Relaxed structures: Pm-3m FeCo(110) on C2/c NdB3O6(10-1)

6 cells of FeCo(110) on 1 of NdB3O6(10-1), with [1-10] along [101]; the film is strained by −1.5% and −4.7% in the plane and +3.4% along its normal. The learned potential PET-MAD placed the film on the substrate, for up to three pairs of terminations. DFT then relaxed up to 6 Å on each side of the interface, with the rest of the substrate held and the rest of the film rigid, and the same atoms of each slab alone.

The interface (36 B, 36 Co, 36 Fe, 12 Nd and 72 O atoms), relaxed in r2SCAN+rVV10:
192
Lattice="7.883 0 0 0 8.0825 0 0 0 44.8" pbc="T T F"
O 7.357 0.784 7.308
O 1.755 1.524 7.279
O 5.7 2.519 7.279
O 3.417 3.253 7.308
B 0.853 0.516 7.383
B 4.795 3.525 7.378
O 5.072 4.854 7.53
O 1.135 7.272 7.543
B 6.581 1.766 8.086
B 2.64 2.273 8.086
Nd 2.698 5.584 8.182
Nd 6.638 6.537 8.179
O 0.302 4.735 8.32
O 4.246 7.383 8.325
B 4.462 0.549 8.762
B 0.521 3.487 8.761
O 3.505 1.509 8.994
O 7.449 2.526 8.996
O 5.798 0.878 9.063
O 1.858 3.164 9.064
O 3.698 4.951 10.477
O 5.989 5.578 10.502
O 2.047 6.545 10.5
O 7.64 7.17 10.475
B 5.043 4.598 10.713
B 1.101 7.526 10.709
O 1.333 0.692 11.064
O 5.276 3.35 11.071
Nd 6.847 1.593 11.319
Nd 2.905 2.45 11.317
B 2.915 5.821 11.407
B 6.858 6.303 11.407
O 4.491 0.691 11.676
O 0.549 3.35 11.677
B 0.792 4.586 12.078
B 4.734 7.538 12.077
O 2.142 4.934 12.322
O 7.722 5.565 12.297
O 3.781 6.559 12.297
O 6.083 7.19 12.322
O 7.85 0.892 13.644
O 3.909 3.149 13.644
O 2.27 1.524 13.668
O 6.211 2.518 13.668
B 1.32 0.536 13.862
B 5.261 3.506 13.862
O 5.488 4.76 14.233
O 1.547 7.364 14.233
B 7.081 1.779 14.557
B 3.14 2.262 14.557
Nd 3.14 5.634 14.557
Nd 7.081 6.49 14.557
O 0.791 4.76 14.881
O 4.733 7.364 14.881
B 4.96 0.536 15.252
B 1.018 3.506 15.252
O 4.01 1.524 15.446
O 0.068 2.518 15.446
O 6.312 0.892 15.47
O 2.371 3.149 15.47
O 4.138 4.934 16.792
O 6.44 5.565 16.817
O 2.499 6.559 16.817
O 0.196 7.19 16.792
B 5.491 4.577 17.011
B 1.549 7.547 17.011
O 1.776 0.718 17.382
O 5.717 3.323 17.382
Nd 7.31 1.593 17.706
Nd 3.369 2.449 17.706
B 3.369 5.82 17.706
B 7.31 6.304 17.706
O 4.962 0.718 18.03
O 1.02 3.323 18.03
B 1.247 4.577 18.4
B 5.189 7.547 18.4
O 2.6 4.934 18.619
O 0.297 5.565 18.595
O 4.239 6.559 18.595
O 6.542 7.19 18.619
O 2.655 1.561 20.023
O 6.6 2.478 20.025
O 0.366 0.89 20.07
O 4.311 3.151 20.07
B 1.731 0.546 20.195
B 5.676 3.494 20.195
O 5.939 4.768 20.435
O 1.998 7.355 20.434
Nd 3.607 5.676 20.821
Nd 7.548 6.448 20.82
B 7.475 1.793 20.959
B 3.53 2.249 20.956
O 1.295 4.711 21.056
O 5.237 7.414 21.055
B 5.377 0.545 21.562
B 1.439 3.498 21.562
O 4.359 1.448 21.835
O 0.421 2.597 21.836
O 6.691 0.944 21.909
O 2.754 3.098 21.91
O 4.736 5.194 22.907
O 0.794 6.93 22.904
O 7.091 5.28 23.155
O 3.145 6.849 23.151
B 5.917 4.563 23.312
B 1.972 7.564 23.312
O 1.902 0.738 23.764
O 5.843 3.306 23.764
B 3.88 5.849 23.892
B 7.824 6.28 23.896
Nd 7.525 1.698 24.147
Nd 3.584 2.345 24.148
O 3.048 4.803 24.48
O 6.983 7.322 24.479
O 5.207 0.697 24.765
O 1.264 3.345 24.765
B 1.712 4.646 24.866
B 5.648 7.477 24.866
O 0.82 5.724 24.95
O 4.759 6.395 24.951
Fe 5.15 0.765 26.846
Fe 1.208 3.277 26.846
Fe 5.115 6.047 26.936
Fe 1.174 6.077 26.936
Fe 1.208 0.687 27.092
Fe 5.15 3.354 27.092
Co 3.137 4.693 27.13
Co 7.079 7.431 27.129
Co 3.18 2.021 27.2
Co 7.122 2.021 27.2
Co 7.071 4.692 27.171
Co 3.129 7.432 27.171
Co 1.209 4.712 29.048
Co 5.151 7.412 29.048
Fe 3.193 0.666 29.099
Fe 7.114 0.659 29.089
Co 1.211 2.029 29.096
Co 5.152 2.013 29.097
Fe 3.173 3.382 29.089
Fe 7.134 3.376 29.099
Co 5.153 4.728 29.086
Fe 3.181 6.057 29.057
Fe 7.122 6.067 29.057
Co 1.212 7.396 29.086
Fe 1.215 0.673 31.116
Fe 5.156 0.668 31.117
Co 3.185 2.022 31.128
Co 7.127 2.02 31.128
Fe 1.214 3.373 31.117
Fe 5.156 3.369 31.116
Co 3.187 4.719 31.122
Co 7.124 4.72 31.123
Fe 1.214 6.055 31.11
Fe 5.155 6.069 31.11
Co 3.182 7.404 31.123
Co 7.128 7.405 31.122
Fe 3.183 0.674 33.152
Fe 7.124 0.674 33.152
Co 1.212 2.021 33.152
Co 5.153 2.021 33.152
Fe 3.183 3.368 33.152
Fe 7.124 3.368 33.152
Co 1.212 4.715 33.152
Co 5.153 4.715 33.152
Fe 3.183 6.062 33.152
Fe 7.124 6.062 33.152
Co 1.212 7.409 33.152
Co 5.153 7.409 33.152
Fe 1.212 0.674 35.22
Fe 5.153 0.674 35.22
Co 3.183 2.021 35.22
Co 7.124 2.021 35.22
Fe 1.212 3.368 35.22
Fe 5.153 3.368 35.22
Co 3.183 4.715 35.22
Co 7.124 4.715 35.22
Fe 1.212 6.062 35.22
Fe 5.153 6.062 35.22
Co 3.183 7.409 35.22
Co 7.124 7.409 35.22
Fe 3.183 0.674 37.287
Fe 7.124 0.674 37.287
Co 1.212 2.021 37.287
Co 5.153 2.021 37.287
Fe 3.183 3.368 37.287
Fe 7.124 3.368 37.287
Co 1.212 4.715 37.287
Co 5.153 4.715 37.287
Fe 3.183 6.062 37.287
Fe 7.124 6.062 37.287
Co 1.212 7.409 37.287
Co 5.153 7.409 37.287

The strained slab of Pm-3m FeCo(110) alone (36 Co and 36 Fe atoms), relaxed in r2SCAN+rVV10:
72
Lattice="7.883 0 0 0 8.0825 0 0 0 24" pbc="T T F"
Fe 1.095 0.676 6.891
Fe 5.037 0.676 6.892
Fe 1.095 3.37 6.893
Fe 5.037 3.369 6.892
Fe 1.095 6.064 6.89
Fe 5.036 6.064 6.893
Co 3.066 2.023 7.032
Co 7.008 2.023 7.032
Co 3.067 4.716 7.032
Co 7.008 4.717 7.032
Co 3.066 7.411 7.032
Co 7.008 7.411 7.032
Fe 3.066 0.676 8.953
Fe 7.008 0.675 8.954
Co 1.095 2.022 8.966
Co 5.037 2.023 8.967
Fe 3.066 3.37 8.954
Fe 7.008 3.37 8.954
Co 1.095 4.717 8.966
Co 5.037 4.716 8.966
Fe 3.066 6.064 8.953
Fe 7.007 6.064 8.954
Co 1.096 7.411 8.966
Co 5.037 7.411 8.967
Fe 1.093 0.675 11.001
Fe 5.035 0.676 11.001
Co 3.064 2.022 11.005
Co 7.005 2.023 11.005
Fe 1.094 3.37 11.001
Fe 5.035 3.37 11.001
Co 3.064 4.717 11.005
Co 7.005 4.717 11.005
Fe 1.093 6.064 11.001
Fe 5.035 6.064 11.001
Co 3.064 7.411 11.005
Co 7.005 7.411 11.005
Fe 3.065 0.676 13.034
Fe 7.006 0.676 13.034
Co 1.094 2.023 13.034
Co 5.036 2.023 13.034
Fe 3.065 3.37 13.034
Fe 7.006 3.37 13.034
Co 1.094 4.717 13.034
Co 5.036 4.717 13.034
Fe 3.065 6.064 13.034
Fe 7.006 6.064 13.034
Co 1.094 7.411 13.034
Co 5.036 7.411 13.034
Fe 1.094 0.676 15.101
Fe 5.036 0.676 15.101
Co 3.065 2.023 15.101
Co 7.006 2.023 15.101
Fe 1.094 3.37 15.101
Fe 5.036 3.37 15.101
Co 3.065 4.717 15.101
Co 7.006 4.717 15.101
Fe 1.094 6.064 15.101
Fe 5.036 6.064 15.101
Co 3.065 7.411 15.101
Co 7.006 7.411 15.101
Fe 3.065 0.676 17.169
Fe 7.006 0.676 17.169
Co 1.094 2.023 17.169
Co 5.036 2.023 17.169
Fe 3.065 3.37 17.169
Fe 7.006 3.37 17.169
Co 1.094 4.717 17.169
Co 5.036 4.717 17.169
Fe 3.065 6.064 17.169
Fe 7.006 6.064 17.169
Co 1.094 7.411 17.169
Co 5.036 7.411 17.169
